Relaxed structures: Im-3m Mo(100) on Pm-3m BaZrO3(100)

9 cells of Mo(100) on 5 of BaZrO3(100), with [010] along [012]; the film is strained by −0.7% and −0.7% in the plane and +0.6% along its normal. The learned potential PET-MAD placed the film on the substrate, for up to three pairs of terminations. DFT then relaxed up to 6 Å on each side of the interface, with the rest of the substrate held and the rest of the film rigid, and the same atoms of each slab alone.

The interface (Ba25Mo72O75Zr25), relaxed in r2SCAN+rVV10:
197
Lattice="4.1947 8.3894 0 -8.3894 4.1947 0 0 0 46.08" pbc="T T F"
O -2.106 2.092 7.089
O -6.301 6.287 7.089
O -2.106 6.287 7.089
O 2.089 6.287 7.089
O -2.106 10.481 7.089
Ba -8.383 4.197 7.239
Ba -4.188 4.197 7.239
Ba 0.007 4.197 7.239
Ba -4.188 8.392 7.239
Ba 0.007 8.392 7.239
Zr -2.097 2.097 9.131
Zr -6.291 6.291 9.131
Zr -2.097 6.291 9.131
Zr 2.098 6.291 9.131
Zr -2.097 10.486 9.131
O -0.001 2.091 9.156
O -6.294 4.192 9.156
O -2.1 4.192 9.156
O 2.095 4.192 9.156
O -4.196 6.285 9.156
O -0.001 6.285 9.156
O -2.1 8.387 9.156
O 2.095 8.387 9.156
O -4.196 10.48 9.156
O -0.001 10.48 9.156
Ba 0 -0.001 11.304
O -2.098 2.096 11.281
Ba -4.195 4.194 11.304
Ba 0 4.194 11.304
O -6.293 6.29 11.281
O -2.098 6.29 11.281
O 2.097 6.29 11.281
Ba -4.194 8.389 11.304
Ba 0 8.389 11.304
O -2.098 10.485 11.281
O -4.195 2.097 13.371
Zr -2.097 2.097 13.371
O 0 2.097 13.371
O -6.292 4.195 13.371
O -2.097 4.195 13.371
O 2.097 4.195 13.371
Zr -6.292 6.292 13.371
O -4.195 6.292 13.371
Zr -2.097 6.292 13.371
O 0 6.292 13.371
Zr 2.097 6.292 13.371
O -2.097 8.389 13.371
O 2.097 8.389 13.371
O -4.195 10.487 13.371
Zr -2.097 10.487 13.371
Ba 0 0 15.468
O -2.097 2.097 15.468
Ba -4.195 4.195 15.468
Ba 0 4.195 15.468
O -6.292 6.292 15.468
O -2.097 6.292 15.468
O 2.097 6.292 15.468
Ba -4.195 8.389 15.468
Ba 0 8.389 15.468
O -2.097 10.487 15.468
O -4.195 2.097 17.566
Zr -2.097 2.097 17.566
O 0 2.097 17.566
O -6.292 4.195 17.566
O -2.097 4.195 17.566
O 2.097 4.195 17.566
Zr -6.292 6.292 17.566
O -4.195 6.292 17.566
Zr -2.097 6.292 17.566
O 0 6.292 17.566
Zr 2.097 6.292 17.566
O -2.097 8.389 17.566
O 2.097 8.389 17.566
O -4.195 10.487 17.566
Zr -2.097 10.487 17.566
Ba 0 0 19.663
O -2.097 2.097 19.663
Ba -4.195 4.195 19.663
Ba 0 4.195 19.663
O -6.292 6.292 19.663
O -2.097 6.292 19.663
O 2.097 6.292 19.663
Ba -4.195 8.389 19.663
Ba 0 8.389 19.663
O -2.097 10.487 19.663
O -0.022 2.095 21.689
Zr -6.312 6.306 21.749
Zr -2.082 6.302 21.739
O 0.015 6.278 21.685
O -6.271 8.392 21.731
O -0.007 10.485 21.722
Zr -2.113 2.084 21.774
O -6.285 4.202 21.775
O -2.112 4.198 21.782
O -4.191 6.287 21.835
Zr 2.097 6.289 21.776
O -2.11 8.391 21.755
O 2.094 8.382 21.802
O -4.189 10.517 21.753
Zr -2.095 10.489 21.761
Ba -4.231 4.204 23.736
Ba -0.035 4.188 23.791
O -1.828 6.305 23.827
O -6.541 6.363 23.814
Ba -4.145 8.477 23.833
Ba -0.068 0.041 23.869
O -2.111 2.066 23.884
O 2.116 6.227 23.9
Ba 0.017 8.317 23.948
O -2.071 10.474 23.881
O -4.183 6.35 25.316
Zr -2.28 6.095 25.816
O -6.115 4.413 25.939
Zr -6.333 6.47 25.863
O 2.111 8.295 25.95
Zr -2.22 2.005 26.036
O -0.086 2.369 25.962
O -2.676 4.071 25.997
O -0.087 10.086 25.965
O -4.031 10.584 25.97
Zr -2 10.816 25.965
O 0.105 5.723 26.051
Zr 2.243 6.21 26.065
O -5.716 8.376 26.099
O -1.802 8.033 26.47
Mo -0.749 9.35 27.978
Mo -0.403 2.457 28.11
Mo -3.263 4 28.089
Mo -6.193 4.968 28.143
Mo 0.356 5.407 28.056
Mo -5.051 8.073 28.149
Mo 2.093 8.186 28.137
Mo -3.709 10.757 28.152
Mo -2.086 6.98 28.339
Mo -2.728 1.835 29.521
Mo -5.561 3.086 29.522
Mo 0.02 0.365 29.561
Mo 1.447 3.164 29.596
Mo -1.415 4.591 29.635
Mo -4.193 5.957 29.586
Mo 2.7 5.971 29.553
Mo 0.016 7.427 29.649
Mo -2.909 8.831 29.698
Mo -0.707 2.478 31.24
Mo -3.511 3.873 31.228
Mo -6.282 5.262 31.233
Mo 0.696 5.284 31.249
Mo 2.098 8.085 31.241
Mo -0.696 9.494 31.222
Mo -3.509 10.871 31.249
Mo -2.118 6.681 31.297
Mo -4.927 8.069 31.262
Mo -0.003 0.376 32.754
Mo -2.789 1.791 32.752
Mo -5.595 3.168 32.757
Mo 1.387 3.163 32.765
Mo -1.395 4.58 32.774
Mo -4.204 5.965 32.773
Mo 2.763 5.981 32.768
Mo -0.014 7.401 32.773
Mo -2.821 8.783 32.785
Mo -0.708 2.48 34.374
Mo -3.505 3.879 34.374
Mo -6.301 5.277 34.374
Mo 0.69 5.277 34.374
Mo -2.107 6.675 34.374
Mo -4.903 8.073 34.374
Mo 2.088 8.073 34.374
Mo -0.708 9.472 34.374
Mo -3.505 10.87 34.374
Mo -0.008 0.384 35.917
Mo -2.804 1.783 35.917
Mo -5.601 3.181 35.917
Mo 1.391 3.181 35.917
Mo -1.406 4.579 35.917
Mo -4.202 5.977 35.917
Mo 2.789 5.977 35.917
Mo -0.008 7.376 35.917
Mo -2.804 8.774 35.917
Mo -0.705 2.481 37.583
Mo -3.502 3.879 37.583
Mo -6.298 5.277 37.583
Mo 0.693 5.277 37.583
Mo -2.104 6.675 37.583
Mo -4.9 8.073 37.583
Mo 2.091 8.073 37.583
Mo -0.705 9.472 37.583
Mo -3.502 10.87 37.583
Mo 0.002 0.386 38.954
Mo -2.795 1.784 38.954
Mo -5.591 3.183 38.954
Mo 1.4 3.183 38.954
Mo -1.397 4.581 38.954
Mo -4.193 5.979 38.954
Mo 2.798 5.979 38.954
Mo 0.002 7.377 38.954
Mo -2.795 8.775 38.954

The strained slab of Im-3m Mo(100) alone (Mo72), relaxed in r2SCAN+rVV10:
72
Lattice="4.1947 8.3894 0 -8.3894 4.1947 0 0 0 24" pbc="T T F"
Mo -0.792 2.704 6.639
Mo -3.45 3.685 6.639
Mo 0.745 5.083 6.64
Mo -4.987 8.297 6.64
Mo -0.792 9.695 6.639
Mo -3.45 10.676 6.64
Mo -6.326 5.288 6.687
Mo -2.131 6.687 6.687
Mo 2.064 8.085 6.687
Mo -0.028 0.397 8.021
Mo -4.223 5.99 8.021
Mo -0.028 7.388 8.021
Mo -2.815 1.77 8.081
Mo -5.629 3.219 8.081
Mo 1.379 3.168 8.081
Mo -1.434 4.617 8.081
Mo 2.761 6.015 8.081
Mo -2.815 8.761 8.081
Mo -0.725 2.487 9.682
Mo -3.526 3.9 9.682
Mo -6.32 5.291 9.713
Mo 0.669 5.298 9.682
Mo -2.125 6.689 9.713
Mo -4.919 8.08 9.682
Mo 2.069 8.088 9.713
Mo -0.724 9.478 9.682
Mo -3.526 10.891 9.682
Mo -0.028 0.397 11.217
Mo -2.825 1.795 11.233
Mo -5.621 3.193 11.233
Mo 1.37 3.193 11.233
Mo -1.426 4.591 11.233
Mo -4.223 5.99 11.216
Mo 2.769 5.99 11.232
Mo -0.028 7.388 11.216
Mo -2.825 8.786 11.233
Mo -0.728 2.494 12.829
Mo -3.524 3.893 12.829
Mo -6.321 5.291 12.829
Mo 0.671 5.291 12.829
Mo -2.126 6.689 12.829
Mo -4.922 8.087 12.829
Mo 2.069 8.087 12.829
Mo -0.727 9.486 12.829
Mo -3.524 10.884 12.829
Mo -0.027 0.398 14.372
Mo -2.823 1.797 14.372
Mo -5.62 3.195 14.372
Mo 1.371 3.195 14.372
Mo -1.425 4.593 14.372
Mo -4.222 5.991 14.372
Mo 2.77 5.991 14.372
Mo -0.027 7.39 14.372
Mo -2.823 8.788 14.372
Mo -0.725 2.494 16.038
Mo -3.521 3.893 16.038
Mo -6.317 5.291 16.038
Mo 0.674 5.291 16.038
Mo -2.123 6.689 16.038
Mo -4.919 8.087 16.038
Mo 2.072 8.087 16.038
Mo -0.725 9.486 16.038
Mo -3.521 10.884 16.038
Mo -0.017 0.4 17.409
Mo -2.814 1.798 17.409
Mo -5.61 3.197 17.409
Mo 1.381 3.197 17.409
Mo -1.416 4.595 17.409
Mo -4.212 5.993 17.409
Mo 2.779 5.993 17.409
Mo -0.017 7.391 17.409
Mo -2.814 8.79 17.409

The interface (Ba25Mo72O75Zr25), relaxed in r2SCAN+rVV10:
197
Lattice="4.1947 8.3894 0 -8.3894 4.1947 0 0 0 46.08" pbc="T T F"
Zr -2.099 2.093 7.09
O 0.002 2.095 7.063
O -6.289 4.192 7.064
O -2.094 4.192 7.064
Zr -6.294 6.288 7.09
O -4.192 6.289 7.063
Zr -2.099 6.288 7.09
O 0.002 6.289 7.063
Zr 2.096 6.288 7.09
O -6.289 8.387 7.064
O -2.094 8.387 7.064
O 2.101 8.387 7.064
O -4.192 10.484 7.063
Zr -2.099 10.483 7.09
O 0.002 10.484 7.063
Ba -4.197 4.192 8.998
Ba -0.002 4.192 8.998
Ba -4.197 8.387 8.998
Ba -0.002 8.387 8.998
Ba 4.193 8.387 8.998
O -2.095 2.096 9.073
O -6.29 6.29 9.073
O -2.095 6.29 9.073
O 2.1 6.291 9.073
O -2.095 10.485 9.073
Zr -2.1 2.096 11.193
O 0.001 2.095 11.184
O -6.289 4.194 11.185
O -2.094 4.194 11.185
Zr -6.294 6.291 11.193
O -4.193 6.289 11.184
Zr -2.1 6.291 11.193
O 0.001 6.289 11.184
Zr 2.095 6.291 11.193
O -6.289 8.388 11.185
O -2.094 8.388 11.185
O 2.1 8.388 11.185
O -4.193 10.484 11.184
Zr -2.1 10.486 11.193
O 0.001 10.484 11.184
Ba 0 0 13.268
O -2.097 2.097 13.268
Ba -4.195 4.195 13.268
Ba 0 4.195 13.268
O -6.292 6.292 13.268
O -2.097 6.292 13.268
O 2.097 6.292 13.268
Ba -4.195 8.389 13.268
Ba 0 8.389 13.268
O -2.097 10.487 13.268
O -4.195 2.097 15.366
Zr -2.097 2.097 15.366
O 0 2.097 15.366
O -6.292 4.195 15.366
O -2.097 4.195 15.366
O 2.097 4.195 15.366
Zr -6.292 6.292 15.366
O -4.195 6.292 15.366
Zr -2.097 6.292 15.366
O 0 6.292 15.366
Zr 2.097 6.292 15.366
O -2.097 8.389 15.366
O 2.097 8.389 15.366
O -4.195 10.487 15.366
Zr -2.097 10.487 15.366
Ba 0 0 17.463
O -2.097 2.097 17.463
Ba -4.195 4.195 17.463
Ba 0 4.195 17.463
O -6.292 6.292 17.463
O -2.097 6.292 17.463
O 2.097 6.292 17.463
Ba -4.195 8.389 17.463
Ba 0 8.389 17.463
O -2.097 10.487 17.463
O -4.195 2.097 19.56
Zr -2.097 2.097 19.56
O 0 2.097 19.56
O -6.292 4.195 19.56
O -2.097 4.195 19.56
O 2.097 4.195 19.56
Zr -6.292 6.292 19.56
O -4.195 6.292 19.56
Zr -2.097 6.292 19.56
O 0 6.292 19.56
Zr 2.097 6.292 19.56
O -2.097 8.389 19.56
O 2.097 8.389 19.56
O -4.195 10.487 19.56
Zr -2.097 10.487 19.56
Ba -0.003 0.001 21.623
Ba -4.191 4.202 21.634
Ba -0.003 4.196 21.626
O 2.147 6.31 21.64
Ba -4.193 8.387 21.625
Ba 0 8.388 21.622
O -2.11 10.488 21.649
O -2.11 2.083 21.661
O -6.269 6.281 21.665
O -2.137 6.305 21.666
O 0.031 6.294 23.576
O -6.257 8.373 23.642
O -0.027 2.096 23.696
O -6.313 4.211 23.698
O -2.108 4.197 23.733
Zr 2.103 6.282 23.745
O -4.188 10.491 23.711
Zr -2.104 10.494 23.747
O -0.015 10.493 23.658
Zr -2.112 2.1 23.774
Zr -6.305 6.292 23.778
Zr -2.068 6.301 23.8
O -2.111 8.403 23.756
O 2.098 8.384 23.789
O -4.19 6.275 23.888
Ba -4.206 4.104 25.638
Ba -8.349 4.199 25.619
Ba 0.024 4.231 25.572
Ba -4.266 8.4 25.639
Ba -0.01 8.41 25.618
O 2.111 6.033 25.84
O -1.651 6.35 25.837
O -2.329 2.128 25.907
O -6.559 6.361 25.907
O -2.037 10.644 25.868
Mo 1.177 2.426 28.02
Mo 2.194 5.66 27.992
Mo -0.865 6.552 27.992
Mo 1.239 9.812 28.021
Mo -1.952 10.816 28.003
Mo -1.858 3.869 28.196
Mo -4.606 5.415 28.272
Mo -3.216 8.17 28.292
Mo 3.762 8.184 28.288
Mo -3.975 3.255 29.549
Mo 0.257 4.68 29.468
Mo 1.593 7.481 29.506
Mo -1.141 8.871 29.492
Mo -1.122 1.883 29.616
Mo -6.73 4.671 29.579
Mo -5.391 7.492 29.56
Mo -3.976 10.258 29.562
Mo -2.566 6.036 29.652
Mo 0.952 2.59 31.199
Mo -1.847 3.964 31.219
Mo -4.678 5.367 31.244
Mo 2.316 5.383 31.17
Mo -0.456 6.769 31.166
Mo -3.259 8.184 31.228
Mo 3.733 8.156 31.221
Mo 0.933 9.575 31.18
Mo -1.86 10.949 31.192
Mo -1.156 1.873 32.734
Mo -3.956 3.264 32.727
Mo -6.751 4.67 32.731
Mo 0.239 4.68 32.713
Mo -2.56 6.071 32.742
Mo -5.359 7.479 32.724
Mo 1.626 7.474 32.707
Mo -1.161 8.864 32.71
Mo -3.965 10.269 32.723
Mo 0.936 2.577 34.33
Mo -1.86 3.975 34.33
Mo -4.657 5.373 34.33
Mo 2.335 5.374 34.33
Mo -0.462 6.772 34.33
Mo -3.258 8.17 34.33
Mo 3.733 8.17 34.33
Mo 0.936 9.568 34.33
Mo -1.86 10.966 34.33
Mo -1.159 1.879 35.873
Mo -3.956 3.277 35.873
Mo -6.752 4.676 35.873
Mo 0.239 4.676 35.873
Mo -2.558 6.074 35.873
Mo -5.354 7.472 35.873
Mo 1.637 7.472 35.873
Mo -1.159 8.87 35.873
Mo -3.956 10.269 35.873
Mo 0.94 2.577 37.539
Mo -1.857 3.975 37.539
Mo -4.654 5.374 37.539
Mo 2.338 5.374 37.539
Mo -0.459 6.772 37.539
Mo -3.255 8.17 37.539
Mo 3.736 8.17 37.539
Mo 0.94 9.568 37.539
Mo -1.857 10.967 37.539
Mo -1.15 1.881 38.911
Mo -3.946 3.279 38.911
Mo -6.743 4.678 38.911
Mo 0.248 4.678 38.911
Mo -2.548 6.076 38.911
Mo -5.345 7.474 38.911
Mo 1.647 7.474 38.911
Mo -1.15 8.872 38.911
Mo -3.946 10.27 38.911
